Relaxed structures from a DFT study of randomly placed Ge atoms on Si sites in TiSi2 (Fddd); 2.9 per 100 lattice sites, or 4% of the Si sites

They can include metastable forms, forms that only their symmetry keeps from distorting, and reference structures, such as a clean host or a free molecule. Many lattices were held, and may come from another functional. Learned potentials proposed many of the starting structures, and made any amorphous part.

A periodic cell (6 Ge, 134 Si and 70 Ti atoms), relaxed in PBEsol with the lattice free:
210
Lattice="-4.7656 -12.2806 4.2553 4.7734 4.1022 12.7996 -11.9324 8.1986 4.268" pbc="T T T"
Si -1.189 -3.393 2.138
Ti -3.591 -2.059 2.119
Si -1.187 -0.719 2.101
Si -3.583 0.677 2.132
Si -4.79 -10.927 4.214
Ti -4.768 -8.185 4.254
Si -2.381 -6.851 4.262
Si -4.772 -5.436 4.261
Ti -7.16 -4.091 4.263
Ti -2.385 -4.113 4.267
Si -4.799 -2.772 4.26
Ge -2.394 -1.353 4.268
Si -7.163 -1.337 4.264
Ti -4.787 0.009 4.268
Ti 0 0.007 4.271
Si -7.17 1.34 4.267
Si -2.388 1.377 4.264
Si -4.807 2.749 4.301
Si -9.543 2.759 4.267
Ti -7.16 4.098 4.269
Si -9.532 5.446 4.278
Ti -5.958 -10.229 6.378
Ge -8.35 -8.873 6.391
Si -3.57 -8.851 6.388
Si -10.755 -7.451 6.383
Si -5.939 -7.449 6.392
Ti -8.347 -6.114 6.391
Ti -3.571 -6.126 6.394
Si -10.732 -4.784 6.389
Si -5.961 -4.786 6.395
Si -1.187 -4.8 6.399
Si -8.348 -3.373 6.391
Si -3.579 -3.378 6.396
Ti -10.732 -2.035 6.392
Ti -5.968 -2.037 6.398
Ti -1.188 -2.05 6.411
Si -13.118 -0.694 6.394
Si -8.352 -0.698 6.397
Si -3.615 -0.686 6.429
Si -10.735 0.716 6.397
Si -5.976 0.719 6.398
Si -1.196 0.716 6.398
Ti -13.122 2.055 6.398
Ti -8.353 2.054 6.401
Ti -3.582 2.056 6.403
Ti 1.18 2.057 6.397
Si -10.736 3.391 6.4
Si -5.974 3.401 6.409
Si -1.195 3.396 6.404
Si -8.348 4.803 6.403
Si -3.582 4.81 6.401
Ti -10.736 6.133 6.4
Ti -5.963 6.148 6.4
Si -4.772 -9.51 8.517
Ti -7.145 -8.169 8.536
Ti -2.379 -8.178 8.525
Si -9.54 -6.843 8.52
Si -4.76 -6.836 8.527
Si -11.913 -5.426 8.518
Si -7.153 -5.424 8.524
Si -2.381 -5.429 8.528
Ti -14.298 -4.088 8.503
Ti -9.538 -4.085 8.521
Ti -4.77 -4.086 8.528
Si -2.387 -2.752 8.534
Si -11.923 -2.746 8.521
Si -7.157 -2.746 8.526
Si 0.023 -1.353 8.508
Si -14.311 -1.328 8.523
Si -9.54 -1.333 8.526
Si -4.779 -1.339 8.539
Ti -11.926 0.008 8.529
Ti -7.159 0.007 8.53
Ti -2.393 0.011 8.52
Si -9.543 1.346 8.531
Si -4.782 1.35 8.526
Si -0.001 1.343 8.535
Si -11.928 2.756 8.531
Si -7.161 2.759 8.534
Si -2.388 2.763 8.533
Si 2.363 2.781 8.536
Ti -9.542 4.099 8.533
Ti -4.772 4.102 8.532
Ti -0.004 4.104 8.535
Si -11.907 5.421 8.541
Si -7.154 5.44 8.533
Si -2.387 5.441 8.532
Si -9.54 6.859 8.528
Si -13.092 -4.807 10.646
Ge -15.501 -3.389 10.641
Si -10.724 -3.372 10.649
Ge -8.367 8.879 10.648
Si -3.576 -7.469 10.656
Ti -5.96 -6.132 10.656
Ti -1.186 -6.134 10.66
Si -8.345 -4.789 10.654
Si -3.578 -4.795 10.66
Si -5.965 -3.377 10.657
Si -1.188 -3.413 10.661
Ti -13.103 -2.026 10.655
Ti -8.346 -2.036 10.659
Ti -3.587 -2.044 10.668
Ti 1.208 -2.045 10.66
Si -10.728 -0.693 10.66
Si -5.968 -0.694 10.664
Ge -1.193 -0.685 10.67
Si -13.115 0.725 10.66
Si -8.348 0.718 10.662
Si -3.603 0.737 10.657
Si 1.215 0.737 10.676
Ti -10.734 2.056 10.664
Ti -5.965 2.058 10.663
Ti -1.195 2.075 10.666
Si -8.35 3.393 10.664
Si -3.58 3.402 10.665
Si 1.183 3.405 10.67
Si -10.728 4.802 10.67
Si -5.963 4.806 10.665
Si -1.195 4.817 10.666
Ti -8.351 6.13 10.665
Ti -3.578 6.151 10.666
Si -10.76 7.475 10.663
Si -5.94 7.472 10.662
Si -2.385 -6.83 12.787
Si -9.529 -5.427 12.783
Si -4.772 -5.424 12.788
Si 0.009 -5.425 12.787
Ti -11.91 -4.086 12.772
Ti -7.155 -4.085 12.788
Ti -2.385 -4.084 12.79
Si -14.312 -2.703 12.781
Si -9.536 -2.745 12.786
Si -4.777 -2.75 12.794
Si 0.006 -2.747 12.793
Si -11.919 -1.321 12.791
Si -7.152 -1.332 12.79
Si -2.416 -1.346 12.829
Ti -9.539 0.011 12.793
Ti -4.772 0.009 12.795
Ti 0.009 0.013 12.816
Si -7.155 1.348 12.794
Si -2.389 1.348 12.794
Si 2.396 1.347 12.807
Si -11.924 1.356 12.796
Si -9.54 2.762 12.794
Si -4.771 2.764 12.796
Si -0.004 2.765 12.798
Ti -11.926 4.106 12.798
Ti -7.156 4.097 12.795
Ti -2.387 4.105 12.797
Ti 2.385 4.103 12.793
Si -9.536 5.437 12.8
Si -4.769 5.44 12.798
Si -0.002 5.444 12.801
Si -7.155 6.826 12.797
Si -2.383 6.86 12.798
Ti -9.56 8.192 12.813
Ti -4.76 8.195 12.804
Ge -7.127 9.57 12.833
Si -1.194 -7.474 14.91
Ti -3.577 -6.126 14.919
Si -5.963 -4.787 14.919
Si -1.181 -4.782 14.913
Si -8.344 -3.371 14.92
Si -3.575 -3.373 14.921
Si 1.201 -3.378 14.925
Ti -10.711 -2.022 14.913
Ti -5.961 -2.034 14.927
Ti -1.188 -2.037 14.929
Si -13.117 -0.656 14.926
Si -8.334 -0.687 14.918
Si -3.585 -0.687 14.936
Si 1.199 -0.702 14.934
Si -10.725 0.731 14.924
Si -5.959 0.725 14.924
Si -1.203 0.715 14.927
Ti -8.344 2.064 14.926
Ti -3.578 2.06 14.929
Si -10.729 3.403 14.928
Si -5.961 3.401 14.929
Si -1.198 3.395 14.932
Si -8.342 4.815 14.93
Si -3.581 4.812 14.929
Ti -1.204 6.147 14.939
Ti -5.961 6.153 14.933
Si -8.344 7.496 14.935
Si -3.573 7.489 14.935
Si -5.924 8.89 14.977
Ti -8.362 10.26 14.951
Si -2.359 -5.429 17.02
Ti -4.776 -4.076 17.04
Si -7.158 -2.74 17.052
Si -2.383 -2.742 17.058
Si -9.505 -1.298 17.05
Si -4.77 -1.327 17.059
Ti -11.923 0.04 17.055
Ti -7.149 0.02 17.054
Si -9.534 1.364 17.056
Si -4.77 1.354 17.06
Si -7.153 2.772 17.06
Ti -9.539 4.113 17.061
Ti -4.772 4.108 17.063
Si -7.154 5.45 17.066
Si -9.542 6.865 17.065
Ti -7.158 8.203 17.073
Si -7.146 10.954 17.06
Ti -8.342 -2.027 19.192
Si -10.726 -0.684 19.182
Si -8.338 0.732 19.185
Ti -10.729 2.068 19.185

A periodic cell (6 Ge, 134 Si and 70 Ti atoms), relaxed in PBEsol with the lattice free:
210
Lattice="-11.9239 -4.0973 -0.001 2.3855 -12.292 8.5216 -2.3818 8.1893 12.7736" pbc="T T T"
Ti -10.739 -6.139 2.133
Si -8.355 -4.79 2.139
Si -10.735 -3.385 2.131
Si -5.963 -3.384 2.133
Si -1.2 -3.382 2.138
Ti -8.348 -2.046 2.125
Ti -3.58 -2.045 2.13
Si -5.957 -0.701 2.127
Si -1.192 -0.703 2.131
Si -7.145 -1.351 4.246
Si -11.919 -1.345 4.247
Ti -9.54 -8.195 4.267
Ti -4.761 -8.187 4.275
Si -7.157 -6.851 4.257
Si -2.378 -6.85 4.269
Si -9.541 -5.442 4.263
Si -4.769 -5.437 4.264
Si -0.01 -5.445 4.276
Ti -11.922 -4.1 4.258
Ti -7.152 -4.097 4.26
Ti -2.383 -4.098 4.266
Si -9.535 -2.758 4.253
Si -4.767 -2.757 4.258
Si -0.001 -2.757 4.262
Si -2.386 -1.345 4.26
Ti -4.766 -0.002 4.257
Si -2.381 1.34 4.255
Si -8.312 -0.694 6.347
Si -8.35 -11.581 6.392
Ti -10.732 -10.243 6.395
Ti -5.97 -10.234 6.392
Ti -1.181 -10.233 6.395
Si -8.356 -8.895 6.403
Si -3.573 -8.864 6.394
Si 1.196 -8.898 6.392
Si -10.734 -7.489 6.392
Si -5.967 -7.484 6.392
Si -1.186 -7.482 6.394
Ti -8.348 -6.147 6.39
Ti -3.576 -6.138 6.39
Si -10.731 -4.809 6.387
Si -5.961 -4.805 6.388
Si -1.192 -4.801 6.395
Si -8.344 -3.392 6.388
Si -3.577 -3.391 6.39
Ti -10.738 -2.06 6.367
Ti -5.96 -2.051 6.384
Ti -1.193 -2.053 6.388
Si -3.573 -0.714 6.383
Si -10.727 0.705 6.388
Si -5.952 0.704 6.383
Si -1.197 0.696 6.382
Ti -3.576 2.029 6.381
Si -1.166 3.367 6.377
Si -9.54 -15.046 8.522
Si -7.162 -13.633 8.526
Si -2.383 -13.63 8.52
Ti -9.537 -12.291 8.52
Ti -4.777 -12.293 8.533
Ti 0.003 -12.289 8.524
Si -7.154 -10.949 8.52
Si -9.541 -9.541 8.525
Si -4.768 -9.534 8.521
Si 0.007 -9.532 8.523
Ti -7.152 -8.197 8.521
Ti -2.379 -8.194 8.519
Si -9.538 -6.861 8.518
Si -4.77 -6.853 8.514
Si 0.003 -6.854 8.52
Si -11.924 -5.452 8.517
Si -7.153 -5.448 8.519
Si -2.384 -5.444 8.521
Ti -9.537 -4.12 8.517
Ti -4.764 -4.105 8.517
Ti 0.003 -4.102 8.521
Si -11.945 -2.781 8.505
Si -7.126 -2.782 8.52
Si -2.382 -2.764 8.516
Ge -9.532 -1.364 8.504
Si -4.763 -1.352 8.511
Ti -11.933 0.003 8.517
Ti -7.14 -0.001 8.507
Ti -2.383 -0.009 8.514
Si -4.76 1.331 8.512
Si -9.537 1.371 8.515
Si -7.126 2.738 8.485
Si -2.387 2.754 8.51
Ti -4.774 4.088 8.527
Si -2.352 -10.934 8.553
Si -8.345 -12.996 10.646
Ti -8.346 -10.245 10.649
Si -10.729 -8.902 10.65
Si -5.962 -8.904 10.646
Si -1.189 -8.899 10.645
Si -8.345 -7.493 10.648
Si -3.583 -7.496 10.637
Si 1.199 -7.486 10.647
Ti -10.73 -6.152 10.647
Ti -5.96 -6.151 10.646
Ti -1.188 -6.148 10.646
Si -8.344 -4.813 10.646
Si -3.573 -4.808 10.645
Si -10.732 -3.395 10.646
Si -5.95 -3.398 10.649
Si -1.19 -3.396 10.648
Ti -3.574 -2.055 10.643
Si -10.734 -0.69 10.641
Si -5.948 -0.712 10.632
Si -1.19 -0.715 10.644
Si -8.334 0.671 10.64
Si -3.576 0.699 10.64
Ti -5.948 2.038 10.639
Ti -1.202 2.039 10.633
Ge -8.343 3.398 10.645
Si -3.57 3.383 10.647
Ti -3.576 6.144 10.65
Si -5.962 -11.584 10.653
Si -1.184 -11.589 10.659
Ti -3.578 -10.243 10.651
Ti 1.193 -10.24 10.65
Ti -8.337 -2.065 10.654
Si -13.119 0.702 10.656
Ti -10.74 2.04 10.651
Si -5.937 4.818 10.656
Si -2.414 -6.843 12.741
Si -7.117 -1.361 12.744
Ti -7.154 -12.294 12.775
Si -9.538 -10.954 12.778
Si -4.767 -10.954 12.777
Si -7.153 -9.54 12.777
Si -2.381 -9.539 12.775
Ti -9.536 -8.2 12.777
Ti -4.769 -8.198 12.771
Ti 0.011 -8.202 12.762
Si -7.152 -6.86 12.774
Si -9.537 -5.452 12.777
Si -4.773 -5.442 12.774
Si 0.003 -5.443 12.779
Ti -11.923 -4.122 12.776
Ti -7.148 -4.106 12.773
Ti -2.382 -4.103 12.775
Si -9.519 -2.782 12.782
Si -4.757 -2.767 12.772
Si 0.002 -2.765 12.776
Ge -11.932 -1.365 12.788
Si -2.384 -1.352 12.775
Ti -9.536 0.004 12.758
Ti -4.765 -0.008 12.772
Si -7.148 1.334 12.775
Si -2.409 1.315 12.771
Si -11.938 1.375 12.775
Si -9.568 2.744 12.808
Si -4.771 2.753 12.776
Ti -11.925 4.101 12.776
Ti -7.145 4.098 12.791
Ti -2.396 4.098 12.785
Si -9.538 5.434 12.773
Si -4.764 5.437 12.783
Si -2.389 6.856 12.778
Ti -10.72 -10.242 14.912
Ti -5.961 -10.248 14.904
Si -8.343 -8.906 14.902
Si -3.589 -8.916 14.899
Si -10.728 -7.489 14.905
Si -5.957 -7.491 14.902
Ge -1.188 -7.501 14.905
Ti -8.344 -6.16 14.906
Ti -3.583 -6.142 14.901
Si -10.73 -4.815 14.906
Si -5.958 -4.811 14.902
Si -1.185 -4.771 14.904
Si -8.343 -3.439 14.901
Si -3.569 -3.39 14.902
Ti -10.732 -2.064 14.927
Ti -5.946 -2.058 14.899
Ti -1.188 -2.046 14.905
Si -13.15 -0.695 14.945
Ge -8.344 -0.699 14.904
Si -3.571 -0.712 14.905
Si -10.756 0.724 14.9
Si -5.932 0.722 14.911
Si -1.194 0.703 14.906
Ti -3.575 2.049 14.909
Ti -8.342 2.062 14.907
Si -5.955 3.392 14.91
Si -9.534 -9.531 17.04
Ti -7.159 -8.185 17.023
Si -9.546 -6.853 17.032
Si -4.764 -6.859 17.035
Si -11.924 -5.444 17.036
Si -7.155 -5.438 17.035
Si -2.375 -5.442 17.03
Ti -9.541 -4.099 17.033
Ti -4.758 -4.104 17.019
Ti 0.005 -4.099 17.036
Si -11.933 -2.765 17.04
Si -2.38 -2.759 17.035
Si -7.181 -2.745 17.001
Si -4.767 -1.343 17.036
Ti -2.382 -0.006 17.038
Si 0.028 -6.842 17.07
Si -9.572 -1.354 17.073
Si -10.731 -8.903 19.168
Si -8.368 -7.474 19.161
Ti -10.733 -6.148 19.166
Ti -5.96 -6.148 19.164
Si -8.368 -4.818 19.169
Si -3.549 -4.819 19.158
Ge -5.956 -3.4 19.164
Si -1.187 -3.391 19.167

A periodic cell (6 Ge, 134 Si and 70 Ti atoms), relaxed in PBEsol with the lattice free:
210
Lattice="-11.9252 -0.0007 -4.2537 -2.3894 -12.2946 8.518 -2.3895 8.1951 12.7751" pbc="T T T"
Ti -10.731 -2.059 -2.126
Si -8.339 -0.72 -2.126
Si -10.703 0.684 -2.095
Si -11.929 -5.443 0.001
Ti -9.549 -4.098 -0.011
Si -11.934 -2.758 -0.002
Si -7.154 -2.768 0.004
Si -4.774 -1.358 0.002
Si -9.544 -1.349 0.003
Ti -11.93 0.001 0.006
Ti -7.158 -0.022 0.003
Ti -2.393 -0.028 -0.004
Si -9.559 1.33 0.008
Si -13.146 -7.498 2.094
Ti -10.734 -6.15 2.121
Si -13.119 -4.806 2.135
Ge -8.338 -4.792 2.127
Si -10.756 -3.368 2.125
Si -5.937 -3.372 2.135
Ti -3.574 -2.051 2.13
Ti -13.118 -2.049 2.133
Ti -8.347 -2.033 2.131
Si -10.735 -0.701 2.133
Si -5.962 -0.704 2.132
Si -1.188 -0.714 2.127
Si -13.117 0.712 2.138
Si -8.355 0.708 2.125
Si -3.567 0.71 2.131
Ti -5.955 2.045 2.147
Ti -10.737 2.052 2.138
Si -13.117 3.393 2.138
Si -11.905 -9.558 4.25
Ti -4.763 -0.001 4.249
Si -7.191 1.358 4.234
Ti -9.535 -8.199 4.261
Si -7.154 -6.858 4.26
Ge -11.932 -6.842 4.266
Si -9.548 -5.43 4.291
Si -4.773 -5.439 4.259
Ti -11.929 -4.075 4.265
Ti -7.145 -4.089 4.276
Ti -2.385 -4.099 4.257
Si -9.542 -2.753 4.261
Si -4.762 -2.756 4.264
Si -11.929 -1.334 4.264
Si -7.159 -1.338 4.265
Si -2.38 -1.343 4.254
Ti -9.545 0.005 4.262
Si -11.929 1.342 4.266
Si -2.389 1.341 4.271
Si -9.559 2.757 4.274
Si -4.781 2.753 4.281
Ti -11.929 4.102 4.267
Ti -7.159 4.103 4.268
Si -8.357 -11.591 6.386
Ti -10.741 -10.255 6.379
Ti -5.975 -10.257 6.37
Si -13.12 -8.909 6.39
Si -8.312 -8.897 6.357
Si -3.559 -8.899 6.353
Si -10.707 -7.5 6.428
Si -5.958 -7.482 6.387
Ti -13.134 -6.144 6.408
Ti -8.346 -6.15 6.396
Ti -3.578 -6.149 6.387
Si -10.744 -4.801 6.401
Si -5.961 -4.807 6.395
Si -13.126 -3.385 6.395
Si -8.354 -3.393 6.394
Si -3.575 -3.393 6.389
Ti -10.741 -2.052 6.392
Ti -5.965 -2.068 6.389
Si -13.121 -0.706 6.393
Si -8.375 -0.724 6.398
Si -3.554 -0.724 6.384
Si -10.74 0.71 6.393
Ge -5.966 0.697 6.392
Ti -13.122 2.047 6.395
Ti -8.363 2.054 6.391
Ti -3.569 2.054 6.399
Si -10.742 3.393 6.396
Si -5.967 3.43 6.395
Si -13.123 4.804 6.395
Si -8.356 4.811 6.391
Ti -10.738 6.144 6.392
Si -7.162 -11.001 8.519
Ge -2.374 -10.964 8.52
Si -14.315 -9.535 8.53
Ge -9.546 -9.548 8.524
Ge -4.799 -9.534 8.525
Ti -11.944 -8.186 8.53
Ti -7.163 -8.177 8.523
Ti -2.392 -8.176 8.509
Si -14.322 -6.855 8.528
Si -9.543 -6.811 8.532
Si -4.776 -6.812 8.521
Si -11.937 -5.436 8.528
Si -7.161 -5.425 8.523
Si -2.412 -5.408 8.524
Ti -14.317 -4.097 8.522
Ti -9.547 -4.087 8.525
Ti -4.776 -4.082 8.52
Si -11.933 -2.757 8.523
Si -7.161 -2.755 8.521
Si -2.388 -2.748 8.519
Si -14.316 -1.345 8.521
Si -9.555 -1.343 8.526
Si -4.774 -1.337 8.517
Ti -11.931 0 8.522
Ti -7.168 -0.002 8.534
Ti -2.386 0.006 8.52
Si -14.312 1.337 8.523
Si -9.544 1.338 8.521
Si -11.932 2.751 8.521
Si -7.157 2.752 8.518
Si -2.381 2.761 8.522
Ti -14.314 4.085 8.521
Ti -9.544 4.095 8.518
Ti -4.77 4.099 8.519
Si -11.925 5.427 8.521
Si -7.157 5.435 8.517
Si -2.386 5.439 8.52
Si -14.314 6.806 8.52
Si -9.541 6.848 8.518
Si -4.741 1.355 8.554
Si -3.585 -7.483 10.649
Si -5.971 -3.386 10.65
Ti -13.125 -2.051 10.649
Ti -8.355 -2.048 10.647
Ti -3.585 -2.049 10.647
Si -10.74 -0.706 10.649
Si -5.964 -0.706 10.648
Si -13.122 0.706 10.649
Ti -10.74 2.044 10.645
Ti -5.969 2.045 10.648
Si -13.124 3.385 10.646
Si -8.344 3.393 10.636
Si -3.581 3.389 10.647
Si -10.735 4.798 10.647
Si -5.967 4.801 10.645
Ti -8.353 6.137 10.647
Ti -3.585 6.14 10.646
Si -5.975 7.477 10.643
Ti -3.582 -10.247 10.676
Si -10.771 -8.885 10.686
Si -6.006 -8.885 10.691
Si -13.134 -7.479 10.656
Si -8.362 -7.479 10.656
Ti -10.745 -6.143 10.654
Ti -5.973 -6.144 10.651
Si -13.128 -4.801 10.653
Si -8.355 -4.799 10.65
Si -3.592 -4.799 10.653
Si -10.742 -3.388 10.651
Si -8.354 0.708 10.652
Si -3.575 0.702 10.657
Si -9.512 2.735 12.741
Ti -4.775 -8.194 12.784
Si -11.935 -6.854 12.782
Si -7.162 -6.853 12.782
Si -14.319 -5.441 12.783
Si -9.549 -5.44 12.78
Si -4.78 -5.439 12.78
Ti -11.931 -4.098 12.779
Ti -7.161 -4.098 12.777
Si -14.312 -2.763 12.774
Si -9.545 -2.759 12.774
Si -4.775 -2.76 12.775
Si -11.93 -1.348 12.776
Si -7.16 -1.347 12.772
Ti -14.313 -0.003 12.774
Ti -9.543 -0.004 12.776
Ti -4.773 -0.004 12.776
Si -11.927 1.334 12.774
Si -7.153 1.331 12.775
Si -4.775 2.749 12.774
Ti -7.158 4.091 12.774
Si -4.777 5.423 12.775
Si -5.968 -7.483 14.91
Ti -8.357 -6.142 14.907
Ti -3.587 -6.146 14.909
Si -15.512 -4.811 14.909
Si -10.74 -4.809 14.906
Si -5.97 -4.805 14.906
Si -13.128 -3.394 14.907
Si -8.357 -3.393 14.901
Si -3.584 -3.388 14.902
Ti -15.504 -2.051 14.89
Ti -10.74 -2.061 14.901
Ti -5.97 -2.053 14.898
Si -13.118 -0.713 14.9
Si -8.348 -0.712 14.898
Si -3.58 -0.707 14.9
Si -10.737 0.671 14.904
Si -5.966 0.702 14.9
Ti -8.341 2.038 14.901
Ti -3.583 2.045 14.9
Si -5.964 3.386 14.903
Si -3.583 4.8 14.9
Si -7.163 -5.444 17.035
Ti -14.305 -4.117 17.042
Ti -9.547 -4.101 17.034
Ti -4.774 -4.099 17.031
Si -11.927 -2.767 17.032
Si -7.165 -2.757 17.019
Si -9.542 -1.35 17.017
Si -4.774 -1.351 17.019
Ti -7.163 -0.001 17.026
Si -4.783 1.345 17.021
Si -6.003 -3.408 19.128
